Relaxed structures: Hf3Si2 on AlSb(001)

The contact is strained to fit the semiconductor's face, in one or more orientations, and the learned potential PET-MAD chose the terminations. DFT then relaxed each cell, with the semiconductor's middle held.

A periodic cell with two interfaces (Al38Hf45Sb41Si24), relaxed in r2SCAN:
148
Lattice="4.3701 8.7402 0 -8.7402 4.3701 0 -2.1799 2.1912 36.8077" pbc="T T T"
Al -2.185 2.185 0.772
Al -6.555 6.555 0.772
Al -2.185 6.555 0.772
Al 2.185 6.555 0.772
Al -2.185 10.925 0.772
Sb -6.555 4.37 2.318
Sb -2.185 4.37 2.318
Sb -6.555 8.74 2.318
Sb -2.185 8.74 2.318
Sb 2.185 8.74 2.318
Al -4.37 4.37 3.863
Al 0 4.37 3.863
Al -4.37 8.74 3.863
Al 0 8.74 3.863
Al -4.37 13.11 3.863
Sb 0 2.185 5.408
Sb -4.37 6.555 5.408
Sb 0 6.555 5.408
Sb -4.37 10.925 5.408
Sb 0 10.925 5.408
Al -6.566 6.529 6.944
Al -2.174 6.583 6.944
Al -2.2 2.197 6.964
Al 2.2 6.544 6.964
Al -2.185 10.925 6.974
Sb -6.565 4.373 8.531
Sb -2.232 4.419 8.486
Sb -6.504 8.693 8.486
Sb -2.166 8.74 8.532
Sb 2.19 8.741 8.49
Al 0.002 4.371 9.934
Al -4.408 4.679 10.089
Al -4.325 8.437 10.087
Al 0.035 8.761 10.076
Al -4.393 13.092 10.075
Sb -3.989 2.401 11.435
Sb -4.742 10.715 11.434
Sb -0.19 6.512 11.49
Sb -8.539 6.601 11.49
Sb -4.363 6.561 12.149
Sb 2.189 8.746 12.543
Al -2.181 10.931 12.575
Hf -1.734 2.65 13.689
Hf -4.794 4.066 13.694
Hf -1.859 6.095 13.738
Hf 1.745 6.104 13.69
Hf -6.87 7.029 13.737
Hf -3.934 9.056 13.695
Hf -0.402 9.131 13.689
Hf -3.959 12.734 13.688
Si -2.746 4.365 15.524
Si -6.552 4.941 15.5
Si -8.733 6.043 15.503
Si 0.004 7.082 15.503
Si -2.177 8.184 15.501
Hf 2.191 8.748 15.477
Si -5.983 8.76 15.524
Si -4.902 10.931 15.481
Hf -2.179 10.933 15.506
Si 0.543 10.935 15.482
Hf 0.006 4.378 15.633
Hf -4.365 6.562 15.574
Hf -0.329 9.169 17.338
Hf -6.955 10.616 17.35
Hf -4.03 12.697 17.338
Hf -1.773 2.51 17.35
Hf -4.796 4.032 17.353
Hf -1.857 6.153 17.363
Hf -6.872 6.973 17.363
Hf -3.933 9.094 17.354
Si -2.737 4.356 19.198
Hf 0.006 4.378 19.178
Si -6.569 4.926 19.202
Si -8.732 6.01 19.194
Hf -4.364 6.563 19.227
Si 0.004 7.116 19.194
Si -2.16 8.2 19.202
Hf 2.191 8.748 19.195
Si -5.992 8.77 19.198
Si -4.908 10.937 19.195
Hf -2.179 10.933 19.191
Si 0.55 10.929 19.195
Hf -1.76 2.513 21.035
Hf -4.796 4.032 21.038
Hf -1.829 6.136 21.035
Hf -6.9 6.99 21.035
Hf -3.933 9.093 21.038
Hf -0.309 9.165 21.042
Hf -6.968 10.612 21.035
Hf -4.049 12.701 21.042
Hf -4.364 6.563 22.754
Hf -2.179 10.933 22.847
Si -2.736 4.353 22.871
Hf 0.006 4.378 22.852
Si -6.575 4.951 22.874
Si -8.741 6.032 22.901
Si 0.013 7.093 22.901
Si -2.153 8.175 22.874
Si -5.993 8.773 22.871
Si -4.907 10.935 22.895
Si 0.549 10.931 22.895
Hf 2.191 8.748 22.955
Hf -4.798 4.125 24.648
Hf -3.931 9 24.648
Hf -1.8 2.523 24.732
Hf -1.904 6.093 24.655
Hf -6.825 7.033 24.655
Hf -0.321 9.117 24.695
Hf -6.929 10.602 24.733
Hf -4.036 12.749 24.695
Al -2.179 10.932 25.655
Al -8.735 8.748 25.792
Sb -4.365 6.562 26.287
Hf -6.549 13.118 26.608
Sb -8.495 6.058 26.835
Sb -0.236 7.07 26.834
Sb -4.671 10.77 26.861
Sb 0.314 11.097 26.86
Al -6.284 6.522 28.258
Al -2.445 6.6 28.258
Al -2.178 10.931 28.281
Al -1.905 2.283 28.39
Al -6.826 10.837 28.384
Sb -6.52 4.364 29.836
Sb -2.21 8.757 29.836
Sb -2.162 4.451 29.853
Sb -6.568 8.672 29.852
Sb -6.55 13.114 29.856
Al -4.365 4.376 31.4
Al -8.735 8.746 31.4
Al -4.365 8.746 31.4
Al 0.005 8.746 31.4
Al -4.365 13.116 31.4
Sb -8.735 6.561 32.945
Sb -4.365 6.561 32.945
Sb 0.005 6.561 32.945
Sb -4.365 10.931 32.945
Sb 0.005 10.931 32.945
Al -2.18 2.191 34.49
Al -6.55 6.561 34.49
Al -2.18 6.561 34.49
Al -6.55 10.931 34.49
Al -2.18 10.931 34.49
Sb -6.55 4.376 36.035
Sb -2.18 4.376 36.035
Sb -6.55 8.746 36.035
Sb -2.18 8.746 36.035
Sb -6.55 13.116 36.035
